Relaxed structures: Cu2ZnGeS4

In Cu2ZnGeS4, one Cu atom in 8 (site 1 of 2) was replaced by Ag, Cd or Pb. All runs used one cell of 32 atoms, in which the atoms and the lattice relaxed.

Cu2ZnGeS4 (I-4), relaxed in GAM (VASP):
{"group": "I-4", "cell": {"a": 5.449, "c": 10.693}, "sites": [["Cu", "2a", 0, 0, 0], ["Cu", "2c", 0, 0.5, 0.25], ["Ge", "2d", 0, 0.5, 0.75], ["S", "8g", 0.2376, 0.7407, 0.8714], ["Zn", "2b", 0, 0, 0.5]]}

Ag substituting for Cu (site 1 of 2) in Cu2ZnGeS4 (I-4), 1 in 8, relaxed in r2SCAN (VASP):
{"group": "I-4", "cell": {"a": 7.548, "c": 21.202}, "sites": [["Ag", "2a", 0, 0, 0], ["Cu", "2b", 0, 0, 0.5], ["Cu", "2c", 0, 0.5, 0.25], ["Cu", "2d", 0, 0.5, 0.75], ["Cu", "8g", 0.2428, 0.2476, 0.6271], ["Ge", "8g", 0.2459, 0.2472, 0.3734], ["S", "8g", 0.0033, 0.7377, 0.0697], ["S", "8g", 0.0039, 0.2497, 0.311], ["S", "8g", 0.0051, 0.7543, 0.5635], ["S", "8g", 0.0056, 0.256, 0.8141], ["Zn", "4e", 0, 0, 0.247], ["Zn", "4f", 0, 0.5, 0.5003]]}

Ag substituting for Cu (site 1 of 2) in Cu2ZnGeS4 (I-4), 1 in 8, relaxed in PBEsol (VASP):
{"group": "I-4", "cell": {"a": 7.492, "c": 21.116}, "sites": [["Ag", "2a", 0, 0, 0], ["Cu", "2b", 0, 0, 0.5], ["Cu", "2c", 0, 0.5, 0.25], ["Cu", "2d", 0, 0.5, 0.75], ["Cu", "8g", 0.2434, 0.2479, 0.6271], ["Ge", "8g", 0.2461, 0.2475, 0.3736], ["S", "8g", 0.0005, 0.739, 0.0691], ["S", "8g", 0.0014, 0.2509, 0.3108], ["S", "8g", 0.0023, 0.7554, 0.5632], ["S", "8g", 0.003, 0.2569, 0.8138], ["Zn", "4e", 0, 0, 0.2471], ["Zn", "4f", 0, 0.5, 0.5006]]}

Ag substituting for Cu (site 1 of 2) in Cu2ZnGeS4 (I-4), 1 in 8, relaxed in GAM (VASP):
{"group": "I-4", "cell": {"a": 7.756, "c": 21.546}, "sites": [["Ag", "2a", 0, 0, 0], ["Cu", "2b", 0, 0, 0.5], ["Cu", "2c", 0, 0.5, 0.25], ["Cu", "2d", 0, 0.5, 0.75], ["Cu", "8g", 0.2452, 0.2486, 0.6269], ["Ge", "8g", 0.246, 0.2469, 0.3734], ["S", "8g", 0.0107, 0.2475, 0.312], ["S", "8g", 0.0112, 0.7358, 0.07], ["S", "8g", 0.0115, 0.7519, 0.5644], ["S", "8g", 0.0127, 0.2532, 0.8147], ["Zn", "4e", 0, 0, 0.2475], ["Zn", "4f", 0, 0.5, 0.5002]]}

Cd substituting for Cu (site 1 of 2) in Cu2ZnGeS4 (I-4), 1 in 8, relaxed in r2SCAN (VASP):
{"group": "I-4", "cell": {"a": 7.607, "c": 21.222}, "sites": [["Cd", "2a", 0, 0, 0], ["Cu", "2b", 0, 0, 0.5], ["Cu", "2c", 0, 0.5, 0.25], ["Cu", "2d", 0, 0.5, 0.75], ["Cu", "8g", 0.2421, 0.2476, 0.6277], ["Ge", "8g", 0.2426, 0.753, 0.6276], ["S", "8g", 0.0002, 0.245, 0.5632], ["S", "8g", 0.0007, 0.2659, 0.0696], ["S", "8g", 0.0012, 0.2504, 0.3108], ["S", "8g", 0.0013, 0.2555, 0.8134], ["Zn", "4e", 0, 0, 0.2474], ["Zn", "4f", 0, 0.5, 0.5026]]}

Cd substituting for Cu (site 1 of 2) in Cu2ZnGeS4 (I-4), 1 in 8, relaxed in PBEsol (VASP):
{"group": "I-4", "cell": {"a": 7.555, "c": 21.129}, "sites": [["Cd", "2a", 0, 0, 0], ["Cu", "2b", 0, 0, 0.5], ["Cu", "2c", 0, 0.5, 0.25], ["Cu", "2d", 0, 0.5, 0.75], ["Cu", "8g", 0.2422, 0.2479, 0.6276], ["Ge", "8g", 0.2424, 0.7527, 0.6277], ["S", "8g", 0.0015, 0.7484, 0.3105], ["S", "8g", 0.0016, 0.7435, 0.8129], ["S", "8g", 0.0026, 0.2439, 0.5628], ["S", "8g", 0.003, 0.2657, 0.0695], ["Zn", "4e", 0, 0, 0.2476], ["Zn", "4f", 0, 0.5, 0.5026]]}

Cd substituting for Cu (site 1 of 2) in Cu2ZnGeS4 (I-4), 1 in 8, relaxed in GAM (VASP):
{"group": "I-4", "cell": {"a": 7.798, "c": 21.644}, "sites": [["Cd", "2a", 0, 0, 0], ["Cu", "2b", 0, 0, 0.5], ["Cu", "2c", 0, 0.5, 0.25], ["Cu", "2d", 0, 0.5, 0.75], ["Cu", "8g", 0.2411, 0.249, 0.6273], ["Ge", "8g", 0.244, 0.7532, 0.6276], ["S", "8g", 0.0059, 0.7348, 0.0691], ["S", "8g", 0.007, 0.2487, 0.3121], ["S", "8g", 0.0076, 0.7523, 0.5642], ["S", "8g", 0.0085, 0.2524, 0.8141], ["Zn", "4e", 0, 0, 0.2482], ["Zn", "4f", 0, 0.5, 0.5026]]}

Pb substituting for Cu (site 1 of 2) in Cu2ZnGeS4 (I-4), 1 in 8, relaxed in r2SCAN (VASP):
{"group": "I-4", "cell": {"a": 7.655, "c": 21.424}, "sites": [["Cu", "2b", 0, 0, 0.5], ["Cu", "2c", 0, 0.5, 0.25], ["Cu", "2d", 0, 0.5, 0.75], ["Cu", "8g", 0.2365, 0.2486, 0.6291], ["Ge", "8g", 0.2382, 0.7603, 0.6301], ["Pb", "2a", 0, 0, 0], ["S", "8g", 0.0008, 0.7544, 0.5627], ["S", "8g", 0.0021, 0.7162, 0.0778], ["S", "8g", 0.0029, 0.7549, 0.3077], ["S", "8g", 0.0045, 0.2585, 0.8141], ["Zn", "4e", 0, 0, 0.2436], ["Zn", "4f", 0, 0.5, 0.501]]}

Pb substituting for Cu (site 1 of 2) in Cu2ZnGeS4 (I-4), 1 in 8, relaxed in PBEsol (VASP):
{"group": "I-4", "cell": {"a": 7.597, "c": 21.33}, "sites": [["Cu", "2b", 0, 0, 0.5], ["Cu", "2c", 0, 0.5, 0.25], ["Cu", "2d", 0, 0.5, 0.75], ["Cu", "8g", 0.2367, 0.2486, 0.6288], ["Ge", "8g", 0.2381, 0.7602, 0.6303], ["Pb", "2a", 0, 0, 0], ["S", "8g", 0, 0.2848, 0.0776], ["S", "8g", 0.0014, 0.2596, 0.8137], ["S", "8g", 0.0015, 0.244, 0.5624], ["S", "8g", 0.0061, 0.7536, 0.3073], ["Zn", "4e", 0, 0, 0.2436], ["Zn", "4f", 0, 0.5, 0.5016]]}

Pb substituting for Cu (site 1 of 2) in Cu2ZnGeS4 (I-4), 1 in 8, relaxed in GAM (VASP):
{"group": "I-4", "cell": {"a": 7.856, "c": 21.858}, "sites": [["Cu", "2b", 0, 0, 0.5], ["Cu", "2c", 0, 0.5, 0.25], ["Cu", "2d", 0, 0.5, 0.75], ["Cu", "8g", 0.2379, 0.2498, 0.6282], ["Ge", "8g", 0.2402, 0.7594, 0.6299], ["Pb", "2a", 0, 0, 0], ["S", "8g", 0.0049, 0.2437, 0.3093], ["S", "8g", 0.0081, 0.7522, 0.5642], ["S", "8g", 0.0093, 0.7173, 0.0765], ["S", "8g", 0.0118, 0.2545, 0.8146], ["Zn", "4e", 0, 0, 0.2451], ["Zn", "4f", 0, 0.5, 0.5017]]}
